Relaxed structures: P63/mcm Y5Si3(0001) on Fm-3m Cu(111)

1 cell of Y5Si3(0001) on 12 of Cu(111), with [2-1-10] along [1-21]; the film is strained by +3.6% and +3.6% in the plane and −2.3% along its normal. The learned potential PET-MAD placed the film on the substrate, for up to three pairs of terminations. DFT then relaxed up to 6 Å on each side of the interface, with the rest of the substrate held and the rest of the film rigid, and the same atoms of each slab alone.

The interface (72 Cu, 12 Si and 20 Y atoms), relaxed in r2SCAN+rVV10:
104
Lattice="0 8.7432 0 -7.5718 -4.3716 0 0 0 35.84" pbc="T T F"
Cu -5.047 -1.462 6.519
Cu -6.309 0.724 6.519
Cu -3.785 0.724 6.519
Cu -1.261 0.724 6.519
Cu -5.047 2.909 6.519
Cu -2.523 2.909 6.519
Cu 0.001 2.909 6.519
Cu -6.309 5.095 6.519
Cu -3.785 5.095 6.519
Cu -1.261 5.095 6.519
Cu -2.523 7.281 6.519
Cu 0.001 7.281 6.519
Cu -6.31 -0.734 8.547
Cu -3.786 -0.734 8.547
Cu -5.048 1.452 8.547
Cu -2.524 1.452 8.547
Cu 0 1.452 8.547
Cu -6.31 3.638 8.547
Cu -3.786 3.638 8.547
Cu -1.262 3.638 8.547
Cu -5.048 5.823 8.547
Cu -2.524 5.823 8.547
Cu 0 5.823 8.547
Cu -1.262 8.009 8.547
Cu -7.567 -4.369 10.579
Cu -6.305 -2.184 10.579
Cu -3.781 -2.184 10.579
Cu -7.567 0.002 10.579
Cu -5.043 0.002 10.579
Cu -2.519 0.002 10.579
Cu -6.305 2.188 10.579
Cu -3.781 2.188 10.579
Cu -1.257 2.188 10.579
Cu -5.043 4.374 10.579
Cu -2.519 4.374 10.579
Cu -1.257 6.559 10.579
Cu -5.045 -1.464 12.636
Cu -2.515 -1.445 12.602
Cu -6.318 0.732 12.638
Cu -3.78 0.727 12.633
Cu -1.26 0.733 12.634
Cu -7.561 2.906 12.638
Cu -5.029 2.909 12.607
Cu -2.515 2.918 12.633
Cu -0.001 2.908 12.602
Cu -6.292 5.103 12.638
Cu -3.788 5.114 12.637
Cu -1.25 5.109 12.635
Cu -6.362 -0.757 14.628
Cu -6.251 3.616 14.63
Cu -2.52 5.898 14.628
Cu -7.561 -2.897 14.651
Cu -3.776 -0.741 14.655
Cu -5.053 1.472 14.651
Cu -2.524 1.464 14.711
Cu -3.796 3.65 14.65
Cu -1.241 3.65 14.654
Cu -1.266 8.007 14.651
Cu -5.048 -2.909 14.801
Cu 0.001 5.837 14.801
Cu -5.138 -0.036 16.495
Cu -7.494 4.333 16.497
Cu -2.532 4.478 16.494
Cu -2.531 0.007 16.767
Cu -3.792 2.196 16.77
Cu -1.265 2.199 16.767
Cu -6.331 -2.207 16.878
Cu -3.814 -2.152 16.894
Cu -6.303 2.165 16.891
Cu -5.02 4.388 16.89
Cu -0.037 4.391 16.892
Cu -1.248 6.596 16.879
Si -7.255 -1.269 18.878
Si -5.372 3.11 18.878
Si -2.521 6.93 18.88
Y -4.421 0.366 18.99
Y -0.633 0.374 18.996
Y -2.521 3.661 18.989
Y -5.044 -2.908 19.892
Y -7.567 1.463 19.891
Y -2.52 -0.734 21.794
Si -5.48 -0.241 21.785
Y -4.433 2.569 21.805
Y -0.615 2.564 21.793
Si -7.135 4.129 21.777
Si -2.523 4.88 21.785
Y -5.041 -2.911 23.288
Y -7.564 1.463 23.286
Y -4.395 0.375 24.812
Y -0.638 0.38 24.808
Y -2.514 3.629 24.811
Si -7.173 -1.229 24.864
Si -5.426 3.144 24.866
Si -2.513 6.843 24.861
Y -7.563 1.466 26.384
Y -5.036 5.827 26.385
Y -2.515 -0.717 27.758
Y -4.402 2.552 27.761
Y -0.627 2.556 27.761
Si -5.533 -0.283 28.066
Si -7.067 4.09 28.061
Si -2.512 4.95 28.074
Y -5.051 -2.906 29.43
Y -7.556 1.464 29.428

The strained slab of P63/mcm Y5Si3(0001) alone (12 Si and 20 Y atoms), relaxed in r2SCAN+rVV10:
32
Lattice="0 8.7432 0 -7.5718 -4.3716 0 0 0 24" pbc="T T F"
Si -7.256 -1.282 6.706
Y -4.505 0.309 6.677
Y -0.511 0.309 6.663
Si -5.337 3.096 6.728
Y -2.508 3.769 6.676
Si -2.506 6.946 6.706
Y -7.558 1.458 7.82
Y -5.03 5.838 7.821
Y -2.505 -0.716 9.599
Si -5.46 -0.239 9.61
Y -0.62 2.549 9.598
Y -4.396 2.552 9.618
Si -7.127 4.129 9.593
Si -2.51 4.869 9.61
Y -7.553 1.462 11.147
Y -5.03 5.831 11.148
Si -7.163 -1.231 12.725
Y -4.385 0.373 12.673
Y -0.628 0.379 12.669
Si -5.415 3.142 12.727
Y -2.504 3.627 12.672
Si -2.503 6.841 12.722
Y -7.553 1.464 14.245
Y -5.026 5.825 14.246
Y -2.505 -0.718 15.619
Y -4.391 2.55 15.622
Y -0.616 2.554 15.622
Si -5.522 -0.285 15.926
Si -7.057 4.088 15.922
Si -2.502 4.948 15.934
Y -5.04 -2.907 17.291
Y -7.546 1.462 17.289

The interface (72 Cu, 12 Si and 20 Y atoms), relaxed in r2SCAN+rVV10:
104
Lattice="0 8.7432 0 -7.5718 -4.3716 0 0 0 38.4" pbc="T T F"
Cu -5.047 -1.462 7.579
Cu -6.309 0.724 7.579
Cu -3.785 0.724 7.579
Cu -1.261 0.724 7.579
Cu -5.047 2.909 7.579
Cu -2.523 2.909 7.579
Cu 0.001 2.909 7.579
Cu -6.309 5.095 7.579
Cu -3.785 5.095 7.579
Cu -1.261 5.095 7.579
Cu -2.523 7.281 7.579
Cu 0.001 7.281 7.579
Cu -6.31 -0.734 9.606
Cu -3.786 -0.734 9.606
Cu -5.048 1.452 9.606
Cu -2.524 1.452 9.606
Cu 0 1.452 9.606
Cu -6.31 3.638 9.606
Cu -3.786 3.638 9.606
Cu -1.262 3.638 9.606
Cu -5.048 5.823 9.606
Cu -2.524 5.823 9.606
Cu 0 5.823 9.606
Cu -1.262 8.009 9.606
Cu -7.567 -4.369 11.639
Cu -6.305 -2.184 11.639
Cu -3.781 -2.184 11.639
Cu -7.567 0.002 11.639
Cu -5.043 0.002 11.639
Cu -2.519 0.002 11.639
Cu -6.305 2.188 11.639
Cu -3.781 2.188 11.639
Cu -1.257 2.188 11.639
Cu -5.043 4.374 11.639
Cu -2.519 4.374 11.639
Cu -1.257 6.559 11.639
Cu -6.347 -3.652 13.66
Cu -7.558 -1.45 13.748
Cu -5.058 -1.427 13.653
Cu -6.285 0.728 13.739
Cu -1.268 0.729 13.698
Cu -3.779 0.757 13.685
Cu -7.566 2.889 13.666
Cu -5.038 2.921 13.69
Cu -2.493 2.925 13.7
Cu -3.778 5.109 13.667
Cu -1.234 5.08 13.699
Cu -2.523 7.282 13.674
Cu -5.132 -2.889 15.586
Cu -3.805 -0.687 15.669
Cu -6.342 3.649 15.694
Cu -3.752 3.68 15.694
Cu -2.463 5.79 15.709
Cu -1.233 7.981 15.693
Cu -7.546 1.45 15.775
Cu -5.036 1.495 15.835
Cu -2.536 1.488 15.752
Cu -0.057 1.456 15.798
Cu -6.299 -0.715 15.861
Cu -1.274 3.636 15.872
Cu -3.875 6.476 17.459
Cu -2.435 -0.035 17.635
Cu -5.043 4.426 17.569
Cu -6.343 2.358 17.846
Cu -3.736 2.365 17.822
Cu -7.569 -4.326 17.907
Cu -6.39 -2.238 17.892
Cu -0.085 4.423 17.866
Cu -1.255 6.576 17.85
Cu -1.321 2.173 18.04
Cu -2.554 4.423 18.365
Y -4.948 0.07 18.599
Cu -2.961 6.592 19.497
Si -7.477 1.757 19.908
Si -2.88 2.641 20.14
Y -5.43 4.402 20.233
Y -1.628 0.001 20.415
Y -7.474 -1.278 20.487
Si -4.408 -1.489 21.107
Y -5.145 1.244 21.722
Y -2.332 5.192 21.718
Si -3.007 -0.758 23.141
Si -7.564 0.006 23.422
Y -1.921 2.062 23.419
Y -7.557 3.194 23.439
Si -4.612 3.662 23.409
Y -5.744 -2.357 23.503
Y -5.054 0.971 24.939
Y -2.53 5.34 24.941
Si -4.686 -1.686 26.496
Y -1.894 -0.122 26.463
Si -7.532 1.981 26.498
Si -2.936 2.614 26.503
Y -0.005 3.145 26.46
Y -5.691 4.256 26.459
Y -2.523 5.338 27.929
Y -5.061 0.976 28.239
Y -5.671 -2.236 29.36
Y -1.962 2.036 29.36
Y -7.521 3.119 29.36
Si -2.849 -0.854 29.534
Si -4.58 3.789 29.531
Si -0.159 4.335 29.538
Y -2.531 5.345 30.927

The strained slab of P63/mcm Y5Si3(0001) alone (12 Si and 20 Y atoms), relaxed in r2SCAN+rVV10:
32
Lattice="0 8.7432 0 -7.5718 -4.3716 0 0 0 25.6" pbc="T T F"
Y -5.05 0.973 6.714
Si -4.73 -1.576 8.142
Si -2.995 2.506 8.129
Si -7.413 1.972 8.153
Y -1.938 -0.208 8.337
Y -0.044 3.237 8.344
Y -5.584 4.25 8.358
Y -2.519 5.346 9.519
Y -5.044 0.967 9.786
Si -2.913 -0.756 11.227
Si -4.63 3.695 11.23
Si -0.029 4.362 11.22
Y -5.681 -2.295 11.276
Y -1.897 2.062 11.272
Y -7.568 3.157 11.278
Y -5.043 0.975 12.803
Y -2.519 5.345 12.804
Y -7.566 -1.222 14.323
Y -1.883 -0.118 14.326
Y -5.68 4.26 14.323
Si -4.675 -1.682 14.36
Si -7.521 1.985 14.362
Si -2.924 2.619 14.366
Y -2.512 5.342 15.792
Y -5.051 0.981 16.102
Y -5.66 -2.231 17.224
Y -1.951 2.041 17.223
Y -7.51 3.123 17.223
Si -2.838 -0.849 17.397
Si -4.569 3.794 17.394
Si -0.148 4.339 17.401
Y -2.52 5.35 18.79

The interface (72 Cu, 12 Si and 20 Y atoms), relaxed in r2SCAN+rVV10:
104
Lattice="0 8.7432 0 -7.5718 -4.3716 0 0 0 35.84" pbc="T T F"
Cu -5.047 -1.462 6.65
Cu -6.309 0.724 6.65
Cu -3.785 0.724 6.65
Cu -1.261 0.724 6.65
Cu -5.047 2.909 6.65
Cu -2.523 2.909 6.65
Cu 0.001 2.909 6.65
Cu -6.309 5.095 6.65
Cu -3.785 5.095 6.65
Cu -1.261 5.095 6.65
Cu -2.523 7.281 6.65
Cu 0.001 7.281 6.65
Cu -6.31 -0.734 8.677
Cu -3.786 -0.734 8.677
Cu -5.048 1.452 8.677
Cu -2.524 1.452 8.677
Cu 0 1.452 8.677
Cu -6.31 3.638 8.677
Cu -3.786 3.638 8.677
Cu -1.262 3.638 8.677
Cu -5.048 5.823 8.677
Cu -2.524 5.823 8.677
Cu 0 5.823 8.677
Cu -1.262 8.009 8.677
Cu -7.567 -4.369 10.71
Cu -6.305 -2.184 10.71
Cu -3.781 -2.184 10.71
Cu -7.567 0.002 10.71
Cu -5.043 0.002 10.71
Cu -2.519 0.002 10.71
Cu -6.305 2.188 10.71
Cu -3.781 2.188 10.71
Cu -1.257 2.188 10.71
Cu -5.043 4.374 10.71
Cu -2.519 4.374 10.71
Cu -1.257 6.559 10.71
Cu -6.333 -3.644 12.75
Cu -5.053 -1.427 12.749
Cu -3.764 0.745 12.74
Cu -1.232 0.73 12.749
Cu -7.569 2.896 12.739
Cu -3.803 5.116 12.743
Cu -2.52 -1.454 12.758
Cu -6.291 0.711 12.75
Cu -5.044 2.918 12.758
Cu -2.513 2.946 12.753
Cu -1.278 5.084 12.754
Cu -7.568 -1.454 12.864
Cu -5.114 -2.868 14.704
Cu -7.571 1.384 14.708
Cu -2.454 1.505 14.707
Cu -3.782 -0.685 14.776
Cu -5.015 1.437 14.787
Cu -6.339 3.629 14.775
Cu -3.783 3.692 14.791
Cu -2.558 5.812 14.792
Cu -1.222 8.008 14.784
Cu -7.567 -2.943 14.97
Cu -6.277 -0.707 14.969
Cu -1.289 3.667 14.963
Cu -3.92 -2.161 16.682
Cu -2.464 0.108 16.68
Cu -6.366 2.097 16.682
Cu -3.668 2.203 16.685
Cu -5.13 4.49 16.68
Cu -1.209 6.463 16.685
Cu -1.237 2.211 17.036
Cu 0 4.354 17.035
Cu -6.347 -2.154 17.058
Cu -5.013 0.039 17.607
Cu -2.569 4.409 17.586
Cu -0.007 8.711 17.611
Y -2.532 -1.447 18.778
Y -5.049 2.936 18.778
Y -7.569 0.714 19.934
Y -1.867 1.848 19.934
Y -5.679 -2.536 19.971
Si -4.57 0.282 20.143
Si -7.566 3.837 20.144
Si -2.974 4.645 20.154
Y -2.508 -1.43 21.707
Y -5.051 2.908 21.706
Y -7.559 -3.603 23.182
Y -5.695 -0.374 23.181
Si -2.941 1.22 23.209
Si -7.563 1.958 23.209
Y -1.873 4.01 23.176
Si -4.631 5.603 23.196
Y -2.517 -1.448 24.79
Y -5.04 2.926 24.788
Y -5.651 -2.549 26.306
Si -4.655 0.231 26.326
Y -7.564 0.762 26.306
Y -1.91 1.817 26.307
Si -7.562 3.939 26.324
Si -2.9 4.605 26.327
Y -5.05 2.931 28.078
Y -2.514 7.287 28.079
Y -7.569 -3.783 29.218
Y -5.528 -0.27 29.223
Si -2.791 1.309 29.191
Si -7.565 1.77 29.198
Y -2.025 4.092 29.217
Si -4.776 5.686 29.199

The strained slab of P63/mcm Y5Si3(0001) alone (12 Si and 20 Y atoms), relaxed in r2SCAN+rVV10:
32
Lattice="0 8.7432 0 -7.5718 -4.3716 0 0 0 24" pbc="T T F"
Y -2.487 -1.426 6.627
Y -5.041 2.892 6.627
Si -4.58 0.277 7.995
Si -7.564 3.853 7.995
Si -2.981 4.652 7.986
Y -5.619 -2.568 8.383
Y -1.945 1.815 8.359
Y -0.006 5.174 8.359
Y -2.526 -1.435 9.7
Y -5.053 2.931 9.7
Y -5.684 -0.35 11.337
Y -0.001 0.751 11.337
Si -2.933 1.239 11.252
Y -1.886 4.02 11.324
Si -4.653 5.618 11.265
Si -0.001 6.316 11.252
Y -2.519 -1.445 12.854
Y -5.042 2.928 12.852
Y -5.653 -2.546 14.369
Si -4.657 0.234 14.389
Y -7.566 0.764 14.369
Y -1.912 1.82 14.37
Si -7.564 3.941 14.387
Si -2.902 4.608 14.391
Y -5.052 2.934 16.142
Y -2.516 7.29 16.143
Y -5.53 -0.267 17.286
Y 0 0.592 17.282
Si -2.793 1.312 17.255
Si -7.567 1.772 17.262
Y -2.026 4.095 17.28
Si -4.778 5.689 17.262
